Relaxed surfaces of GaInTi6 (P-6m2)

Miller indices refer to the conventional cell with roughly a = 5.8 Å, c = 4.7 Å. A slab's termination, or an adsorbate's site, needn't be the most stable one. Unless it was free, the lattice is the bulk crystal's, which may come from another functional.

A (0001) slab (3 Ga, 3 In and 18 Ti atoms, net moment 0.2 μB), relaxed in r2SCAN with the first 8 atoms held:
24
Lattice="5.7989 0 0 -2.8994 5.022 0 0 0 26.5208" pbc="T T F"
Ti 0 1.707 12.078
In 2.899 1.674 12.078
Ti -1.421 4.168 12.078
Ti 1.421 4.168 12.078
Ti 1.444 0.833 14.442
Ti 4.355 0.833 14.442
Ga 0 3.348 14.442
Ti 2.899 3.355 14.442
In 2.899 1.674 7.134
Ti 0 1.734 7.478
Ti -1.398 4.155 7.478
Ti 1.398 4.155 7.478
Ti 1.455 0.84 9.672
Ti 4.344 0.84 9.672
Ti 2.899 3.342 9.672
Ga 0 3.348 9.759
In 2.899 1.674 16.788
Ti 0 1.697 16.852
Ti -1.43 4.174 16.852
Ti 1.43 4.174 16.852
Ti 1.479 0.854 19.143
Ti 4.32 0.854 19.143
Ti 2.899 3.314 19.143
Ga 0 3.348 19.162

A (10-10) slab (3 Ga, 3 In and 18 Ti atoms, net moment 0.1 μB), relaxed in r2SCAN with the first 8 atoms held:
24
Lattice="4.7283 0 0 0 5.7989 0 0 0 28.1251" pbc="T T F"
Ti 2.364 0 12.372
In 2.364 2.899 12.405
Ti 0 1.444 13.246
Ti 0 4.355 13.246
Ti 2.364 1.479 14.933
Ti 2.364 4.32 14.933
Ti 0 0 15.746
Ga 0 2.899 15.753
In 2.364 0 7.173
Ti 2.364 2.899 7.505
Ti 0 1.412 8.273
Ti 0 4.386 8.273
Ti 2.364 1.389 9.872
Ti 2.364 4.41 9.872
Ga 0 0 10.728
Ti 0 2.899 10.678
Ti 2.364 2.899 17.422
In 2.364 0 17.455
Ti 0 1.488 18.294
Ti 0 4.311 18.294
Ti 2.364 1.438 19.986
Ti 2.364 4.361 19.986
Ga 0 0 20.661
Ti 0 2.899 20.774

A (20-21) slab (5 Ga, 5 In and 30 Ti atoms, net moment 0.1 μB), relaxed in r2SCAN with the first 8 atoms held:
40
Lattice="5.7989 0 0 2.8994 10.7074 0 0 0 23.9613" pbc="T T F"
Ti 1.456 2.212 11.795
Ti 4.343 2.212 11.795
Ga 2.899 7.567 11.792
Ti 5.799 7.57 11.785
Ti 2.899 4.709 12.132
In 5.799 4.694 12.161
Ti 4.32 10.04 12.176
Ti 7.277 10.04 12.176
Ti 2.899 9.945 7.395
Ti 1.436 4.514 7.481
Ti 4.363 4.514 7.481
In 2.899 7.054 7.52
Ga 5.799 10.043 7.493
Ti 1.503 1.694 7.77
Ti 4.296 1.694 7.77
Ti 5.799 7.276 7.772
Ga 2.899 3.393 9.583
Ti 5.799 3.37 9.599
Ti 4.33 8.75 9.558
Ti 7.267 8.75 9.558
In 5.799 0.53 9.947
Ti 2.899 0.596 9.95
Ti 4.32 5.841 9.877
Ti 7.277 5.841 9.877
Ti 2.899 0.99 14.045
Ga 5.799 1.033 13.989
Ti 4.305 6.415 14.024
Ti 7.293 6.415 14.024
Ti 2.899 8.895 14.313
Ti 1.436 3.438 14.415
Ti 4.363 3.438 14.415
In 5.799 8.849 14.392
Ti 2.899 4.981 16.145
Ga 5.799 5.186 16.08
Ti 4.271 10.572 16.134
Ti 7.327 10.572 16.134
Ti 5.799 2.423 16.476
Ti 4.309 7.551 16.468
Ti 7.288 7.551 16.468
In 2.899 2.186 16.808

A (30-31) slab (7 Ga, 7 In and 42 Ti atoms, net moment 0.1 μB), relaxed in r2SCAN with the first 24 atoms held:
56
Lattice="5.7989 0 0 2.8994 15.0477 0 0 0 25.0041" pbc="T T F"
Ti 1.456 7.517 10.541
Ti 4.343 7.517 10.541
Ti 2.899 10.037 10.506
In 5.799 10.026 10.537
Ti 2.899 2.225 11.32
Ga 5.799 2.223 11.326
Ti 1.421 4.725 11.342
Ti 4.378 4.725 11.342
Ti 4.343 11.974 12.119
Ti 7.255 11.974 12.119
Ti 2.899 14.494 12.084
In 5.799 14.483 12.115
Ti 2.899 6.682 12.898
Ga 5.799 6.68 12.904
Ti 4.378 9.182 12.92
Ti 7.22 9.182 12.92
Ti 1.444 1.383 13.697
Ti 4.355 1.383 13.697
In 2.899 3.892 13.693
Ti 5.799 3.904 13.662
Ti 2.899 11.139 14.476
Ga 5.799 11.137 14.482
Ti 4.378 13.639 14.498
Ti 7.22 13.639 14.498
In 5.799 1.114 7.226
Ti 4.315 13.568 7.46
Ti 7.283 13.568 7.46
Ti 2.899 0.91 7.564
Ti 5.799 8.29 8.249
Ti 4.319 10.844 8.208
Ti 7.279 10.844 8.208
Ga 2.899 8.474 8.272
In 5.799 5.533 8.814
Ti 1.458 3.016 9.034
Ti 4.341 3.016 9.034
Ti 2.899 5.793 9
Ti 5.799 12.863 9.711
Ti 1.37 0.263 9.754
Ti 4.429 0.263 9.754
Ga 2.899 12.789 9.754
Ti 5.799 8.356 15.208
Ti 1.412 5.847 15.287
Ti 4.387 5.847 15.287
In 2.899 8.344 15.291
Ti 5.799 0.417 16.021
Ga 2.899 0.526 15.959
Ti 1.478 2.956 16.057
Ti 4.321 2.956 16.057
Ti 4.424 10.321 16.738
Ti 7.174 10.321 16.738
Ti 5.799 12.898 16.707
In 2.899 12.735 17.027
Ti 5.799 4.759 17.54
Ga 2.899 4.916 17.459
Ti 1.414 7.319 17.52
Ti 4.385 7.319 17.52
